Relaxed structures: R3m BaTiO3(11-20) on Pnma CaZrO3(001)

2 cells of BaTiO3(11-20) on 1 of CaZrO3(001), with [1-102] along [100]; the film is strained by +1.8% and −0.1% in the plane and +0.2% along its normal. The learned potential PET-MAD placed the film on the substrate, for up to three pairs of terminations. DFT then relaxed up to 6 Å on each side of the interface, with the rest of the substrate held and the rest of the film rigid, and the same atoms of each slab alone.

The interface (14 Ba, 14 Ca, 84 O, 14 Ti and 14 Zr atoms), relaxed in r2SCAN+rVV10:
140
Lattice="5.7655 0 0 0 7.9986 0 0 0 51.84" pbc="T T F"
O 2.029 0.068 6.672
O 2.03 3.935 6.674
O 5.543 6.001 6.863
Ca 3.173 6.002 7.181
Ca 3.115 2.001 7.394
O 5.495 2.001 7.461
Zr 0.277 4.067 7.5
Zr 0.278 7.933 7.5
O 4.092 4.366 8.602
O 4.093 7.634 8.603
O 1.03 4.343 9.305
O 1.03 7.654 9.304
O 2.599 2 9.627
Zr 2.924 0.001 10.234
Zr 2.924 3.998 10.234
Ca 5.446 5.999 10.217
Ca 0.325 2 10.392
O 3.122 5.999 10.847
O 4.588 0.486 11.389
O 4.587 3.514 11.389
O 1.732 0.454 11.954
O 1.732 3.545 11.954
O 0.239 5.999 12.453
Zr 0 0 13.05
Ca 3.185 2 12.975
Zr 0 3.999 13.05
Ca 2.581 5.999 13.125
O 5.527 2 13.647
O 4.034 4.454 14.146
O 4.034 7.544 14.146
O 1.151 4.454 14.74
O 1.151 7.544 14.74
O 2.644 2 15.239
Zr 2.883 0 15.836
Zr 2.883 3.999 15.836
Ca 5.464 5.999 15.761
Ca 0.302 2 15.911
O 3.122 5.999 16.433
O 4.615 0.454 16.932
O 4.615 3.545 16.932
O 1.732 0.454 17.526
O 1.732 3.545 17.526
O 0.239 5.999 18.025
Ca 3.185 2 18.547
Zr 0 0 18.622
Zr 0 3.999 18.622
Ca 2.581 5.999 18.697
O 5.527 2 19.219
O 4.034 4.454 19.718
O 4.034 7.544 19.718
O 1.172 4.471 20.304
O 1.17 7.526 20.303
O 2.675 2 20.808
Ca 5.455 5.997 21.349
Zr 2.88 4.005 21.414
Zr 2.878 7.99 21.411
Ca 0.323 1.999 21.466
O 3.089 6 22.095
O 4.715 0.303 22.385
O 4.728 3.712 22.375
O 1.737 0.512 23.07
O 1.751 3.491 23.084
O 0.264 6.004 23.767
Zr 5.746 0.031 24.106
Zr 5.746 3.97 24.105
Ca 2.685 5.982 24.434
Ca 2.965 1.968 24.451
O 5.416 2.006 24.52
O 4.108 4.267 25.463
O 4.104 7.771 25.458
O 1.398 4.131 25.726
O 1.399 7.916 25.727
O 2.91 2.062 26.866
Ti 2.762 3.965 26.989
Ti 2.762 7.889 27.007
Ba 5.73 1.981 27.11
O 2.825 6.036 27.122
Ba 5.661 5.982 27.079
O 4.367 0.036 28.439
O 1.477 0.063 28.449
O 1.484 3.972 28.442
O 4.373 3.996 28.442
Ba 2.817 1.978 29.845
O 0.002 6.051 29.837
O 5.758 2.05 29.888
Ti 5.632 3.928 29.856
Ba 2.804 5.972 29.862
Ti 5.634 7.936 29.854
O 4.355 0.015 31.231
O 4.354 4.03 31.233
O 1.466 0.018 31.299
O 1.465 4.024 31.3
Ba 5.693 1.975 32.678
O 2.874 2.06 32.682
Ti 2.732 3.92 32.679
Ba 5.693 5.975 32.678
O 2.874 6.059 32.682
Ti 2.732 7.92 32.679
O 1.483 0.032 34.075
O 4.362 0.03 34.121
O 1.483 4.031 34.075
O 4.362 4.03 34.121
Ba 2.81 1.975 35.512
O 5.756 2.06 35.516
Ti 5.614 3.92 35.513
Ba 2.81 5.975 35.512
O 5.756 6.059 35.516
Ti 5.614 7.92 35.513
O 4.365 0.032 36.908
O 4.365 4.031 36.908
O 1.479 0.03 36.954
O 1.479 4.03 36.954
Ba 5.693 1.975 38.346
O 2.874 2.06 38.349
Ti 2.732 3.92 38.346
Ba 5.693 5.975 38.346
O 2.874 6.059 38.349
Ti 2.732 7.92 38.346
O 1.483 0.032 39.742
O 1.483 4.031 39.742
O 4.362 0.03 39.788
O 4.362 4.03 39.788
Ba 2.826 1.986 41.145
Ba 2.826 5.985 41.145
O 0 2.06 41.196
Ti 5.608 3.932 41.202
O 0 6.059 41.196
Ti 5.608 7.932 41.202
O 1.469 0.023 42.507
O 1.469 4.022 42.507
O 4.44 0.028 42.648
O 4.44 4.027 42.648
Ti 2.587 3.993 43.928
Ti 2.587 7.992 43.928
O 2.986 2.032 44.002
O 2.986 6.031 44.002
Ba 5.693 2.002 44.11
Ba 5.693 6.001 44.11
O 1.375 0.018 45.163
O 1.375 4.018 45.163

The strained slab of R3m BaTiO3(11-20) alone (14 Ba, 42 O and 14 Ti atoms), relaxed in r2SCAN+rVV10:
70
Lattice="5.7655 0 0 0 7.9986 0 0 0 33.6" pbc="T T F"
O 1.324 0.005 7.165
O 1.324 4.005 7.165
Ba 5.682 1.995 8.22
Ba 5.683 5.994 8.22
O 2.946 2.013 8.318
O 2.946 6.012 8.319
Ti 2.556 3.993 8.382
Ti 2.556 7.992 8.382
O 4.415 0.014 9.658
O 4.414 4.013 9.658
O 1.449 0.014 9.813
O 1.449 4.014 9.813
O 5.737 2.045 11.112
Ti 5.573 3.929 11.111
O 5.737 6.044 11.112
Ti 5.573 7.929 11.111
Ba 2.795 1.982 11.164
Ba 2.795 5.982 11.165
O 4.309 0.019 12.494
O 4.309 4.019 12.494
O 1.441 0.019 12.598
O 1.441 4.018 12.598
Ba 5.665 1.974 13.965
O 2.846 2.059 13.969
Ti 2.704 3.919 13.966
Ba 5.665 5.973 13.965
O 2.846 6.058 13.969
Ti 2.704 7.918 13.966
O 1.455 0.031 15.361
O 4.334 0.029 15.407
O 1.455 4.03 15.361
O 4.334 4.028 15.407
Ba 2.782 1.974 16.799
O 5.729 2.059 16.802
Ti 5.586 3.919 16.799
Ba 2.782 5.973 16.799
O 5.729 6.058 16.802
Ti 5.586 7.918 16.799
O 1.451 0.029 18.241
O 4.337 0.031 18.195
O 1.451 4.028 18.241
O 4.337 4.03 18.195
Ba 5.665 1.974 19.632
O 2.846 2.059 19.636
Ti 2.704 3.919 19.633
Ba 5.665 5.973 19.632
O 2.846 6.058 19.636
Ti 2.704 7.918 19.633
O 1.455 0.031 21.029
O 1.455 4.03 21.029
O 4.334 0.029 21.075
O 4.334 4.028 21.075
Ba 2.798 1.984 22.432
Ba 2.798 5.984 22.432
O 5.737 2.058 22.483
Ti 5.58 3.931 22.488
O 5.737 6.058 22.483
Ti 5.58 7.93 22.488
O 1.441 0.021 23.794
O 1.441 4.02 23.794
O 4.412 0.026 23.935
O 4.412 4.026 23.935
Ti 2.558 3.991 25.215
Ti 2.558 7.991 25.215
O 2.958 2.03 25.289
O 2.958 6.03 25.289
Ba 5.665 2 25.397
Ba 5.665 6 25.397
O 1.347 0.017 26.449
O 1.347 4.016 26.449
